Relaxed structures: amorphous SiO2/HfO2 with an oxide layer of 75% Zr and 25% V

Each slab has the added oxide between SiO2 below and HfO2 above. Learned potentials melted, quenched and relaxed it. DFT then relaxed only its middle, for up to 12 steps.

A slab (Hf24O113Si24V2Zr6), relaxed in r2SCAN:
169
Lattice="10.5 0 0 0 10.5 0 0 0 29" pbc="T T F"
O 2.104 0.169 5.143
O 1.002 2.716 5.08
O 2.278 7.878 5.102
O 9.487 4.816 5.197
O 1.642 5.239 5.209
O 3.65 2.209 5.345
O 10.461 9.365 5.405
Si 0.465 4.179 5.622
Si 2.14 1.703 5.695
Si 1.547 9.244 5.684
O 6.905 5.936 5.845
O 4.192 6.049 5.787
Si 2.596 6.413 5.807
O 9.032 7.354 5.788
O 7.857 9.764 5.751
O 5.622 3.816 5.944
O 6.033 1.217 6.117
Si 8.516 5.862 6.058
Si 9.152 8.893 6.216
Si 4.952 2.414 6.293
Si 5.515 5.344 6.46
Si 6.982 0.121 6.819
O 0.287 3.91 7.212
O 2.01 1.713 7.331
O 1.738 9.137 7.287
O 2.138 6.531 7.362
O 8.753 5.523 7.622
O 6.092 9.52 7.649
O 8.085 0.843 7.803
O 4.447 2.524 7.843
O 9.304 9.105 7.852
O 5.449 5.414 8.096
O 3.814 0.083 8.211
Si 2.284 7.912 8.184
Si 9.769 4.477 8.313
Si 3.244 1.565 8.373
O 3.886 8.082 8.433
O 6.761 3.125 8.566
Si 4.805 9.402 8.62
Si 7.994 2.099 8.861
O 9.23 3.1 8.939
Si 5.896 4.317 9.186
O 0.119 5.266 9.411
Si 9.241 8.996 9.492
O 1.595 7.553 9.611
O 2.862 1.961 9.848
O 10.243 10.175 10.008
O 4.576 3.928 10.127
O 9.63 7.553 10.108
O 5.248 9.703 10.131
O 7.783 9.224 10.211
O 7.796 1.485 10.306
Si 0.429 6.59 10.28
O 6.625 5.095 10.476
Si 6.483 9.459 11.131
Si 2.54 2.214 11.42
V 5.126 4.949 11.431
Si 0.179 0.095 11.52
O 4.232 6.432 11.477
O 1.845 3.665 11.608
O 1.36 1.139 11.665
O 0.73 6.015 11.767
Si 7.932 1.314 11.896
O 5.995 8.245 12.065
O 6.675 0.242 12.167
O 9.36 0.69 12.265
O 3.859 1.993 12.336
O 3.327 8.79 12.292
O 0.689 9.26 12.261
Si 4.508 7.723 12.454
O 7.442 2.632 12.649
Si 0.936 4.59 12.623
O 5.266 4.216 12.88
O 10.051 3.931 13.151
Si 1.989 9.069 13.216
Zr 5.523 2.106 13.554
O 1.921 4.785 13.914
O 4.596 7.147 13.945
O 1.631 7.774 14.089
O 2.295 10.331 14.16
Zr 8.562 3.458 14.543
O 8.024 1.191 14.736
O 6.366 3.166 15.049
O 8.297 5.398 15.031
O 4.595 1.287 15.121
O 7.513 8.601 15.177
V 4.569 7.074 15.682
Zr 2.193 4.29 15.807
O 1.759 2.279 15.867
Hf 8.42 10.249 15.88
Zr 2.79 0.535 15.951
Hf 1.153 7.538 15.951
O 9.65 3.057 16.13
O 5.875 6.209 16.134
O 3.049 6.396 16.177
Zr 7.985 6.961 16.151
O 0.576 5.612 16.34
O 9.796 8.275 16.364
O 4.661 8.654 16.351
O 3.999 3.839 16.529
O 10.173 0.372 16.649
O 1.948 9.236 16.657
Zr 5.419 2.601 16.812
O 7.251 0.234 17.574
O 4.436 0.67 17.598
Hf 0.229 2.251 17.559
O 6.814 3.668 17.719
O 6.846 7.888 17.794
O 1.642 3.95 17.936
O 1.832 0.809 17.959
Hf 5.562 9.462 17.989
O 8.867 6.257 18.217
O 1.153 7.455 18.21
Hf 0.446 9.61 18.173
Hf 0.248 5.495 18.33
O 9.69 3.774 18.797
O 9.917 1.026 19.01
O 4.245 2.565 19.227
O 3.829 5.903 19.21
O 9.237 9.049 19.198
O 4.046 9.117 19.247
Hf 7.782 4.047 19.326
Hf 7.864 7.556 19.448
Hf 8.142 0.442 19.497
Hf 3.12 0.833 19.465
Hf 3.011 4.067 19.509
Hf 2.769 7.525 19.512
O 1.589 9.429 19.926
O 6.729 9.364 19.915
O 7.181 2.203 19.952
O 1.815 2.324 20.046
O 1.403 5.71 20.016
O 6.953 5.786 20.009
O 8.067 0.548 21.601
O 2.82 0.552 21.613
O 2.823 4.05 21.62
O 8.07 4.055 21.604
O 2.82 7.545 21.613
O 8.068 7.547 21.608
O 5.54 0.54 21.802
O 0.295 0.55 21.803
O 0.296 4.047 21.807
O 5.545 4.043 21.81
O 0.295 7.548 21.801
O 5.544 7.541 21.808
Hf 1.413 2.299 22.102
Hf 6.656 2.292 22.085
Hf 1.414 5.798 22.098
Hf 6.662 5.793 22.096
Hf 1.411 9.298 22.093
Hf 6.657 9.293 22.091
Hf 4.076 0.54 23.198
Hf 9.323 0.547 23.187
Hf 4.079 4.04 23.203
Hf 9.323 4.047 23.19
Hf 4.076 7.539 23.199
Hf 9.326 7.547 23.19
O 2.784 2.292 23.577
O 5.227 2.287 23.621
O 8.031 2.3 23.553
O 10.471 2.296 23.623
O 2.784 5.799 23.575
O 5.227 5.789 23.626
O 8.033 5.798 23.569
O 10.473 5.799 23.617
O 2.784 9.297 23.565
O 5.227 9.29 23.623
O 8.032 9.303 23.559
O 10.473 9.297 23.616

A slab (Hf24O113Si24V2Zr6), relaxed in r2SCAN:
169
Lattice="10.5 0 0 0 10.5 0 0 0 29" pbc="T T F"
O 3.56 4.599 5.045
O 1.228 3.155 5.248
O 6.222 5.467 5.299
O 5.62 2.829 5.371
O 1.014 5.761 5.398
O 0.452 0.403 5.643
Si 5.069 4.354 5.692
Si 2.032 4.522 5.697
O 8.871 6.285 5.713
O 6.392 0.08 5.756
O 6.923 8.059 5.821
O 0.21 8.219 5.903
Si 7.275 6.494 6.054
Si 0.953 1.858 6.209
Si 10.4 6.647 6.199
Si 6.131 1.59 6.323
Si 7.186 9.444 6.635
Si 10.399 9.663 6.575
O 8.786 9.761 6.746
O 2.431 1.623 6.818
O 7.603 1.926 6.883
O 10.278 2.245 7.263
O 4.848 4.446 7.298
O 2.263 4.556 7.309
O 5.017 1.381 7.477
O 8.531 4.134 7.638
O 7.056 6.276 7.646
Si 8.781 2.547 7.77
O 0.083 6.417 7.809
Si 3.51 1.493 8.011
O 0.661 9.747 8.021
O 6.623 9.384 8.17
Si 3.548 4.322 8.268
Si 7.683 5.137 8.577
O 3.064 0.186 8.82
O 3.448 2.837 8.915
Si 1.539 10.25 9.309
O 8.629 0.007 9.447
O 8.9 2.41 9.376
O 3.555 5.418 9.44
Si 10.321 6.083 9.364
O 6.614 4.515 9.632
O 8.788 5.72 9.578
Si 7.362 9.553 9.579
O 0.56 0.886 9.941
O 0.71 4.891 9.991
Si 9.465 1.146 10.243
O 8.011 8.179 10.162
O 0.006 7.308 10.406
O 1.95 9.181 10.447
O 6.208 10.116 10.55
Si 3.663 5.693 11.026
Si 9.324 8.136 11.124
Si 6.484 4.546 11.257
O 3.493 7.258 11.286
O 1.032 2.823 11.526
Si 1.015 4.45 11.507
O 4.993 5.044 11.614
O 9.893 9.529 11.6
Si 2.835 8.68 11.703
O 8.982 1.431 11.763
O 6.79 3.141 11.94
O 2.541 4.922 11.921
O 7.365 5.68 12.009
Si 5.708 9.626 11.997
O 4.093 9.665 12.051
O 6.193 8.107 12.158
O 8.82 7.637 12.636
O 1.114 0.392 12.837
Si 1.414 1.928 12.796
O 0.245 4.979 12.835
Si 7.274 7.083 12.767
O 3.05 1.998 12.932
O 6.431 0.08 13.06
Zr 7.539 1.745 13.136
O 1.981 8.526 13.09
Zr 10.18 9.831 13.592
O 0.743 2.608 14.129
O 5.549 2.283 14.336
O 6.858 7.039 14.299
O 9.136 0.825 14.39
Zr 1.573 4.648 14.384
V 3.851 1.954 14.496
O 7.985 3.075 14.776
O 2.039 6.453 14.931
O 3.209 3.387 15.149
Zr 2.329 8.34 15.093
O 0.531 9.277 15.37
O 3.615 0.559 15.454
Hf 6.194 3.949 15.499
Hf 9.771 2.505 15.63
O 4.762 5.396 15.817
O 4.323 8.43 15.795
O 0.381 4.358 15.894
Zr 5.936 7.109 15.994
O 7.411 5.365 16.116
O 0.036 1.344 17.015
O 6.651 8.69 17.198
O 8.165 0.96 17.279
O 2.218 8.744 17.251
O 5.913 3.428 17.359
Zr 4.083 9.957 17.379
O 9.226 3.533 17.485
O 2.377 3.6 17.747
O 2.356 6.067 17.677
Hf 0.715 10.068 17.739
O 5.775 0.47 17.836
O 2.509 0.669 17.802
O 9.233 9.26 17.823
Hf 4.032 4.85 17.93
O 9.425 6.14 17.855
O 5.876 6.156 17.919
Hf 0.631 4.781 17.986
V 7.608 10.087 18.028
Hf 7.741 4.899 18.076
Hf 9.359 2.108 19.03
O 4.202 8.603 18.956
Hf 2.384 7.441 19.131
Hf 2.419 2.147 19.19
Hf 5.835 2.084 19.171
Hf 9.38 7.607 19.242
O 4.25 3.365 19.306
Hf 5.932 7.584 19.307
O 0.687 8.6 19.259
O 0.493 3.317 19.371
O 7.584 3.28 19.364
O 0.534 0.762 19.539
O 7.577 8.71 19.518
O 7.689 0.721 19.617
O 4.051 6.086 19.637
O 4.119 0.911 19.715
O 0.7 6.089 19.662
O 7.652 6.167 19.693
O 2.369 1.981 21.305
O 5.871 1.984 21.302
O 9.363 1.987 21.306
O 2.385 7.23 21.298
O 5.878 7.233 21.298
O 9.371 7.235 21.305
O 2.377 4.703 21.498
O 5.877 4.705 21.5
O 9.377 4.709 21.508
O 2.374 9.955 21.494
O 5.878 9.958 21.493
O 9.376 9.957 21.496
Hf 0.625 0.571 21.787
Hf 4.125 0.572 21.783
Hf 7.625 0.576 21.785
Hf 0.629 5.818 21.788
Hf 4.129 5.821 21.784
Hf 7.626 5.824 21.79
Hf 2.375 3.235 22.89
Hf 5.874 3.235 22.89
Hf 9.373 3.236 22.895
Hf 2.379 8.483 22.883
Hf 5.878 8.486 22.882
Hf 9.376 8.487 22.888
O 0.619 1.939 23.261
O 4.124 1.941 23.257
O 7.618 1.942 23.263
O 0.629 4.381 23.32
O 4.123 4.384 23.316
O 7.624 4.386 23.32
O 0.634 7.189 23.255
O 4.133 7.192 23.256
O 7.623 7.194 23.262
O 0.627 9.63 23.313
O 4.126 9.634 23.308
O 7.628 9.636 23.31

A slab (Hf24O113Si24V2Zr6), relaxed in r2SCAN:
169
Lattice="10.5 0 0 0 10.5 0 0 0 29" pbc="T T F"
O 8.038 7.598 5.154
O 1.297 8.131 5.24
O 9.515 9.741 5.177
O 1.598 0.231 5.404
O 1.614 5.299 5.357
O 8.597 4.931 5.54
O 6.602 9.758 5.633
O 2.584 2.646 5.654
Si 0.568 9.525 5.737
Si 8.099 9.102 5.784
O 4.185 0.449 6.115
Si 8.619 6.443 6.118
Si 1.216 6.733 6.08
Si 2.69 1.112 6.237
O 0.085 3.268 6.152
Si 1.607 3.85 6.162
O 10.165 6.702 6.52
Si 9.147 3.828 6.615
O 7.977 2.748 6.781
Si 5.559 10.349 6.773
O 2.138 6.81 7.415
O 8.351 9.051 7.396
O 0.426 9.484 7.363
O 6.371 1.012 7.52
O 7.773 6.522 7.491
O 2.039 4.202 7.68
O 2.243 1.185 7.806
O 9.152 0.88 7.981
Si 7.746 1.691 7.977
O 5.19 9.317 8.005
O 9.245 4.48 8.123
Si 9.56 9.828 8.151
Si 2.451 5.575 8.428
Si 8.066 5.465 8.671
O 4.051 5.562 8.673
O 6.657 4.666 8.75
O 4.275 0.549 9.376
Si 2.784 1.127 9.354
O 7.599 2.127 9.535
Si 5.221 9.774 9.517
Si 5.313 5.108 9.594
O 9.706 9.456 9.69
O 1.596 5.793 9.823
O 6.743 10.142 9.901
O 8.354 6.228 10.026
O 1.779 0.197 10.219
O 3.134 2.397 10.309
O 5.098 3.858 10.542
Si 7.156 1.026 10.648
O 5.503 6.273 10.715
O 4.634 8.832 10.67
Si 4.514 2.562 11.235
Si 9.347 9.672 11.242
O 5.824 1.565 11.347
Si 1.133 5.638 11.4
O 8.429 0.505 11.543
Si 8.588 6.725 11.529
O 1.136 4.03 11.676
O 8.541 8.339 11.658
Si 1.639 0.04 11.838
O 10.102 6.178 11.812
O 0.228 9.779 12.08
Si 5.638 6.185 12.336
Si 4.405 9.038 12.257
O 2.167 6.4 12.379
O 2.89 9.641 12.417
O 1.581 1.498 12.515
O 7.299 6.326 12.495
O 4.12 2.632 12.769
Si 1.247 3.024 12.932
O 4.691 7.517 12.902
O 5.502 9.908 13.043
O 4.991 5.059 13.243
O 10.245 2.959 13.616
O 2.132 3.658 14.118
O 8.859 8.768 14.23
Zr 2.741 6.902 14.259
Hf 4.08 3.564 14.492
O 0.66 6.968 14.549
Zr 6.794 9.431 14.493
V 9.597 7.392 15.017
O 0.99 10.435 14.992
O 7.81 0.442 15.129
O 8.406 6.232 15.119
O 3.143 8.691 15.057
V 9.9 3.288 15.29
O 8.21 3.377 15.26
O 3.819 1.636 15.412
O 3.347 5.494 15.534
Zr 9.661 10.386 15.679
O 5.679 4.557 15.836
Hf 2.784 10.481 15.858
O 5.933 8.741 16.038
O 10.439 4.648 16.071
O 10.294 1.849 16.218
Zr 7.531 4.769 16.527
O 9.863 8.371 16.459
Zr 4.471 5.412 17.329
O 8.645 6.06 17.747
O 3.639 7.281 17.65
O 3.952 10.395 17.657
O 3.976 3.373 17.769
O 1.387 10.384 17.792
O 9.321 10.479 17.819
O 6.656 3.309 17.889
O 6.146 6.606 17.867
O 9.188 3.409 18.016
Hf 5.255 8.616 18.025
O 6.452 10.468 18.05
O 1.22 3.4 18.142
Zr 5.26 1.741 18.194
O 0.926 6.908 18.158
Hf 10.447 1.746 18.366
Hf 10.427 5.071 18.408
Hf 0.049 8.736 18.356
O 3.709 5.297 19.313
Hf 2.595 6.989 19.448
Hf 2.714 3.474 19.457
Hf 7.64 6.664 19.453
O 8.958 8.498 19.461
Hf 7.839 10.344 19.455
Hf 2.718 10.414 19.468
O 3.823 1.648 19.637
Hf 7.836 3.39 19.578
O 3.821 8.711 19.662
O 9.001 1.57 19.759
O 6.493 8.529 19.785
O 1.273 1.528 19.925
O 6.474 1.68 19.933
O 9.116 5.113 19.946
O 6.553 5.044 20.01
O 1.322 5.141 19.984
O 1.293 8.762 19.95
O 2.422 3.367 21.612
O 7.674 3.367 21.616
O 2.425 6.867 21.609
O 7.676 6.866 21.615
O 2.425 10.367 21.61
O 7.675 10.367 21.614
O 5.145 3.365 21.806
O 10.395 3.368 21.807
O 5.149 6.866 21.806
O 10.396 6.867 21.806
O 5.147 10.367 21.807
O 10.396 10.367 21.803
Hf 1.011 1.618 22.093
Hf 6.262 1.617 22.099
Hf 1.01 5.118 22.093
Hf 6.261 5.115 22.097
Hf 1.012 8.617 22.091
Hf 6.263 8.616 22.096
Hf 3.674 3.364 23.197
Hf 8.925 3.366 23.2
Hf 3.675 6.865 23.193
Hf 8.926 6.867 23.199
Hf 3.675 10.365 23.196
Hf 8.928 10.365 23.197
O 2.379 1.619 23.568
O 4.822 1.616 23.623
O 7.631 1.619 23.574
O 10.073 1.615 23.62
O 2.378 5.121 23.567
O 4.82 5.114 23.619
O 7.629 5.118 23.573
O 10.072 5.117 23.621
O 2.38 8.62 23.566
O 4.822 8.615 23.619
O 7.631 8.619 23.572
O 10.073 8.617 23.619

A slab (Hf24O113Si24V2Zr6), relaxed in r2SCAN:
169
Lattice="10.5 0 0 0 10.5 0 0 0 29" pbc="T T F"
O 3.55 8.438 5.028
O 6.117 7.909 5.09
O 0.806 8.001 5.223
O 8.722 7.001 5.261
O 2.307 5.9 5.469
O 5.354 0.035 5.687
O 6.654 5.325 5.731
Si 2.321 7.546 5.65
Si 4.986 8.916 5.715
Si 7.18 6.887 5.82
O 6.625 2.439 6.092
Si 10.06 7.42 6.127
Si 6.469 0.862 6.612
O 7.717 10.283 6.556
O 0.992 3.598 6.663
Si 6.401 3.985 6.673
Si 1.484 5.181 6.718
O 0.138 6.085 6.888
O 4.889 4.062 7.243
O 9.618 8.591 7.178
O 7.299 7.582 7.306
O 2.421 7.739 7.265
O 4.834 8.659 7.321
Si 8.091 9.01 7.543
O 7.447 4.266 7.872
O 2.571 5.163 7.944
Si 1.266 2.675 7.998
O 0.709 1.144 8.111
Si 3.432 8.661 8.115
O 2.777 10.134 8.108
O 6.251 1.048 8.237
O 2.889 2.609 8.189
Si 3.678 4.028 8.309
Si 1.423 10.477 8.922
O 8.172 9.521 9.066
O 0.372 9.334 9.321
Si 6.982 4.728 9.378
O 6.004 6.039 9.353
O 3.785 7.661 9.399
O 0.807 3.167 9.553
Si 6.304 1.707 9.749
O 6.252 3.341 9.83
O 3.954 4.726 9.761
Si 4.504 6.281 9.972
Si 9.428 9.234 10.072
O 2.096 0.562 10.22
O 8.182 5.225 10.364
O 9.228 7.697 10.491
O 5.057 1.114 10.581
O 7.577 1.327 10.634
Si 0.688 2.867 11.177
Si 8.645 6.461 11.316
O 9.417 10.289 11.288
O 9.642 2.51 11.503
O 4.527 6.485 11.565
Si 2.049 0.307 11.79
Si 8.72 1.19 11.76
O 1.218 4.239 11.878
Si 5.036 0.543 12.103
O 1.448 1.776 12.172
O 1.252 9.452 12.163
O 3.531 0.068 12.315
O 9.854 5.997 12.262
O 7.508 6.956 12.365
O 6.027 9.802 12.494
Si 0.731 5.42 12.806
O 1.845 6.585 12.975
O 8.3 1.08 13.326
O 5.495 1.549 13.306
Zr 4.058 6.458 13.442
Si 7.217 7.113 13.943
Zr 1.384 8.456 13.855
Zr 6.663 0.191 14.207
O 3.504 4.763 14.349
O 5.837 6.425 14.317
O 3.597 8.181 14.317
O 0.364 5.024 14.37
O 2.199 10.209 14.478
O 7.317 8.623 14.601
O 10.124 8.908 14.623
O 3.086 2.082 14.726
O 8.424 6.504 14.893
O 8.491 3.859 15.088
Si 1.879 1.112 15.209
O 0.38 1.667 15.191
V 3.772 3.514 15.479
V 9.591 5.095 15.528
O 5.231 10.369 15.87
O 1.798 7.844 16.008
Zr 8.938 8.359 16
O 7.873 0.445 16.15
Zr 9.12 2.117 16.076
O 5.371 3.538 16.093
Zr 3.385 9.217 16.098
O 2.254 0.459 16.671
O 2.721 3.678 16.744
O 9.948 6.645 16.691
O 10.27 4.101 16.756
O 7.911 2.642 17.705
O 4.893 8.623 17.692
O 10.194 9.17 17.71
Hf 6.186 10.467 17.669
O 7.546 8.655 17.767
O 10.31 1.776 17.863
O 4.908 5.57 17.93
Hf 1.041 7.343 17.877
Hf 6.115 3.777 18.038
O 7.486 5.495 18.018
O 5.417 1.814 18.063
O 1.908 5.562 18.101
O 2.346 8.987 18.095
Hf 1.206 3.619 18.258
Hf 6.161 7.089 18.406
Hf 1.124 0.22 18.462
O 2.29 1.952 18.596
O 9.982 7.135 19.34
Hf 8.848 2.027 19.425
Hf 8.908 9.014 19.419
O 7.608 0.262 19.47
O 10.025 3.861 19.458
Hf 3.505 5.482 19.508
O 4.932 10.443 19.496
Hf 3.984 1.785 19.594
O 4.729 3.695 19.585
Hf 8.801 5.465 19.558
Hf 3.691 8.842 19.604
O 10.099 0.171 19.842
O 4.842 7.163 19.91
O 7.488 3.678 19.989
O 2.193 3.95 20.038
O 2.268 7.241 19.953
O 7.509 7.261 19.994
O 2.395 0.055 20.069
O 3.422 1.974 21.636
O 8.671 1.971 21.635
O 3.423 5.462 21.635
O 8.671 5.468 21.634
O 3.425 8.963 21.63
O 8.678 8.965 21.634
O 0.892 1.966 21.825
O 6.143 1.968 21.829
O 0.893 5.465 21.826
O 6.144 5.466 21.831
O 0.897 8.966 21.833
O 6.148 8.964 21.823
Hf 2.009 0.217 22.115
Hf 7.261 0.218 22.111
Hf 2.012 3.717 22.117
Hf 7.261 3.717 22.117
Hf 2.012 7.215 22.113
Hf 7.264 7.215 22.116
Hf 4.674 1.966 23.221
Hf 9.923 1.966 23.219
Hf 4.675 5.464 23.223
Hf 9.925 5.465 23.22
Hf 4.677 8.963 23.215
Hf 9.924 8.965 23.222
O 0.568 0.217 23.644
O 3.378 0.218 23.586
O 5.819 0.213 23.636
O 8.625 0.22 23.587
O 0.572 3.713 23.643
O 3.379 3.723 23.595
O 5.823 3.713 23.646
O 8.63 3.723 23.593
O 0.574 7.213 23.642
O 3.381 7.216 23.585
O 5.824 7.217 23.643
O 8.631 7.218 23.592

A slab (Hf24O113Si24V2Zr6), relaxed in r2SCAN:
169
Lattice="10.5 0 0 0 10.5 0 0 0 29" pbc="T T F"
O 10.174 3.996 5.019
O 0.719 6.55 5.086
O 10.313 9.225 5.179
O 7.575 3.194 5.32
O 9.475 1.37 5.41
O 2.319 4.42 5.397
O 6.128 1.006 5.496
Si 9.132 2.937 5.727
O 4.923 3.544 5.671
Si 0.816 5 5.651
Si 0.765 8.012 5.79
O 4.152 6.164 5.939
O 2.261 8.677 5.85
Si 6.217 2.586 5.998
Si 10.264 0.127 6.064
O 5.412 8.695 6.073
O 3.888 0.28 6.25
Si 3.755 4.588 6.17
O 1.303 0.606 6.279
Si 5.433 10.312 6.391
Si 2.505 10.096 6.652
Si 4.936 7.294 6.816
O 0.504 5.069 7.249
O 9.269 3.171 7.331
O 6.242 6.45 7.263
O 0.287 7.834 7.334
O 9.679 10.195 7.526
O 6.409 2.52 7.623
O 3.454 4.271 7.734
O 8.171 8.088 7.684
O 6.099 10.469 7.874
Si 9.75 4.507 8.116
O 4.032 7.667 8.12
Si 9.619 8.668 8.084
O 8.523 5.543 8.242
O 2.544 9.824 8.244
Si 7.463 6.754 8.256
Si 6.594 1.3 8.684
Si 3.181 8.63 9.11
Si 3.21 4.097 9.318
O 8.054 1.52 9.44
O 9.882 3.786 9.576
O 1.947 7.763 9.643
O 2.524 2.652 9.659
O 6.808 6.937 9.702
O 9.718 8.332 9.652
O 5.448 1.489 9.83
O 4.683 4.323 9.973
O 2.274 5.214 10.021
O 7.318 3.853 10.052
Si 8.643 2.896 10.243
O 4 9.114 10.444
Si 1.998 6.609 10.762
Si 5.999 4.188 10.861
Si 2.115 1.974 11.109
O 1.261 0.564 11.217
Si 9.822 7.79 11.171
Si 6.908 6.882 11.305
Si 5.125 1.522 11.402
O 0.506 6.683 11.403
O 3.556 1.537 11.721
O 8.45 7.098 11.696
O 9.032 2.725 11.782
O 6.315 5.451 11.814
O 3.219 7.017 11.786
Si 4.273 8.276 11.834
O 5.849 7.931 11.868
O 5.668 3.018 11.978
O 1.305 3.061 11.963
O 10.039 9.12 12.013
O 5.955 0.466 12.222
Si 0.605 10.235 12.476
O 10.12 0.752 13.309
O 4.178 9.037 13.277
Zr 10.423 2.835 13.381
O 1.622 9.475 13.448
O 7.5 9.451 13.981
Zr 5.464 3.701 14.121
Zr 5.732 10.319 14.098
O 4.049 4.927 14.161
O 4.617 1.811 14.394
O 7.332 4.664 14.423
O 1.454 2.181 14.46
O 8.534 2.325 14.604
Zr 8.682 0.258 14.826
Zr 2.856 8.937 14.952
O 10.082 4.285 15.239
V 8.414 3.873 15.458
O 2.993 7.091 15.514
Zr 2.919 1.854 15.669
O 4.527 9.91 15.72
O 6.81 0.596 15.811
O 2.052 0.013 15.992
O 5.265 3.792 16.113
Hf 3.647 5.326 16.148
O 9.899 10.237 16.151
O 2.383 3.774 16.258
O 5.885 6.987 16.909
O 7.75 3.959 17.035
Hf 5.703 0.122 17.419
O 1.861 1.794 17.643
Hf 0.774 10.456 17.57
O 4.409 1.751 17.652
Hf 0.845 3.683 17.673
O 2.104 5.703 17.706
O 1.91 8.672 17.744
O 9.915 2.165 17.814
O 4.602 5.136 18.011
O 10.047 5.377 17.959
O 4.578 8.911 18.03
Hf 5.811 3.389 18.08
O 9.965 8.697 18.074
O 6.952 9.213 18.329
O 6.88 1.538 18.391
Hf 0.726 7.094 18.37
V 5.847 7.621 18.377
O 7.34 6.95 19.214
Hf 8.614 2.034 19.321
O 2.001 3.657 19.341
Hf 3.131 1.773 19.377
Hf 3.232 5.324 19.439
Hf 8.612 5.274 19.43
Hf 8.588 8.769 19.426
Hf 3.133 8.949 19.444
O 1.878 0.078 19.482
O 7.242 3.824 19.5
O 9.335 0.153 19.806
O 4.517 3.444 19.845
O 2.058 7.111 19.844
O 4.646 7.12 19.784
O 4.429 0.165 19.893
O 9.786 3.654 19.948
O 9.791 7.057 19.948
O 3.35 1.868 21.54
O 8.601 1.87 21.544
O 3.341 5.354 21.543
O 8.591 5.354 21.545
O 3.348 8.858 21.542
O 8.6 8.858 21.543
O 0.624 1.86 21.735
O 5.875 1.863 21.737
O 0.618 5.356 21.739
O 5.867 5.362 21.744
O 0.625 8.855 21.731
O 5.87 8.859 21.738
Hf 4.76 0.113 22.026
Hf 10.011 0.107 22.025
Hf 4.754 3.611 22.03
Hf 10.001 3.607 22.03
Hf 4.754 7.11 22.03
Hf 10.006 7.106 22.027
Hf 2.092 1.859 23.122
Hf 7.343 1.863 23.127
Hf 2.087 5.355 23.126
Hf 7.338 5.36 23.13
Hf 2.091 8.855 23.122
Hf 7.341 8.86 23.124
O 0.943 0.105 23.55
O 3.382 0.111 23.491
O 8.634 0.112 23.491
O 3.378 3.608 23.5
O 8.628 3.611 23.506
O 3.379 7.107 23.497
O 8.631 7.108 23.495
O 6.194 0.111 23.552
O 0.937 3.606 23.556
O 6.187 3.611 23.559
O 0.939 7.108 23.555
O 6.189 7.114 23.56
